Relaxed surfaces of ZnBe2SSe2 (Imm2)

Miller indices refer to the conventional cell with roughly a = 11.0 Å, b = 3.7 Å, c = 5.2 Å. A slab's termination, or an adsorbate's site, needn't be the most stable one. Unless it was free, the lattice is the bulk crystal's, which may come from another functional.

A (100) slab (6 Be, 3 S, 6 Se and 3 Zn atoms), relaxed in r2SCAN:
18
Lattice="3.6984 0 0 0 5.264 0 0 0 28.8462" pbc="T T F"
Se 1.849 4.081 6.847
Be 0 5.014 7.51
Zn 1.849 2.653 8.818
S 0 1.227 8.921
Be 0 0.121 10.725
Se 1.849 4.099 10.829
Se 0 1.478 12.494
Be 1.849 2.751 12.622
S 1.849 3.845 14.423
Zn 0 5.257 14.423
Be 1.849 2.751 16.224
Se 0 1.478 16.353
Se 1.849 4.099 18.018
Be 0 0.121 18.121
S 0 1.227 19.925
Zn 1.849 2.653 20.028
Be 0 5.014 21.336
Se 1.849 4.081 22

A (010) slab (12 Be, 6 S, 12 Se and 6 Zn atoms), relaxed in r2SCAN:
36
Lattice="5.264 0 0 0 11.0307 0 0 0 23.1859" pbc="T T F"
Se 1.442 1.993 6.85
Se 1.442 9.038 6.85
S 1.16 5.515 6.866
Zn 0.266 0 7.366
Be 0.342 3.758 7.412
Be 0.342 7.272 7.412
Be 2.625 1.804 8.735
Zn 2.519 5.515 8.746
Be 2.625 9.227 8.735
S 3.728 0 8.777
Se 3.995 3.584 8.854
Se 3.995 7.446 8.854
Se 1.375 1.934 10.64
Se 1.375 9.097 10.64
Zn 5.138 0 10.67
Be 0.013 3.725 10.709
S 1.12 5.515 10.662
Be 0.013 7.305 10.709
S 3.752 0 12.524
Be 2.645 1.79 12.476
Se 4.007 3.582 12.546
Zn 2.506 5.515 12.516
Se 4.007 7.449 12.546
Be 2.645 9.241 12.476
Se 1.363 1.931 14.331
Se 1.363 9.1 14.331
Zn 5.151 0 14.44
S 1.096 5.515 14.409
Be 5.257 3.712 14.451
Be 5.257 7.319 14.451
Be 2.974 1.757 15.774
Zn 2.898 5.515 15.82
Be 2.974 9.274 15.774
S 3.792 0 16.32
Se 4.074 3.523 16.336
Se 4.074 7.508 16.336

A (312) slab (12 Be, 6 S, 12 Se and 6 Zn atoms), relaxed in r2SCAN with the first 12 atoms held:
36
Lattice="6.3848 0 0 0.0277 9.0786 0 0 0 23.4375" pbc="T T F"
Zn 5.332 3.042 10.745
S 5.379 5.369 10.675
Se 3.047 2.19 10.81
Be 0.996 5.998 10.807
Se 1.109 8.242 10.91
Be 3.21 9.024 10.852
S 4.308 8.385 12.527
Zn 4.261 6.058 12.597
Be 2.111 2.962 12.704
Se 1.976 5.207 12.663
Be 6.31 9.015 12.66
Se 0.01 2.18 12.763
S 1.179 8.429 6.876
Se 5.121 5.267 6.992
Se 3.173 2.259 7.087
Zn 0.835 6.272 7.43
Be 2.87 0.161 7.521
Be 5.062 3.192 7.58
Zn 0.053 0.011 8.811
S 0.061 2.344 8.814
Be 2.08 2.977 8.897
Be 4.294 5.984 8.942
Se 4.18 8.245 8.96
Se 2.194 5.209 9.081
S 3.222 2.309 14.383
Se 0.925 8.218 14.496
Zn 3.219 9.06 14.51
Be 5.23 2.921 14.578
Se 5.332 5.179 14.629
Be 1.052 5.979 14.612
Zn 1.792 3.224 15.912
Be 3.909 6.184 15.927
Be 6.004 0.081 15.96
S 2.083 5.426 16.332
Se 6.135 2.165 16.492
Se 4.208 8.222 16.574
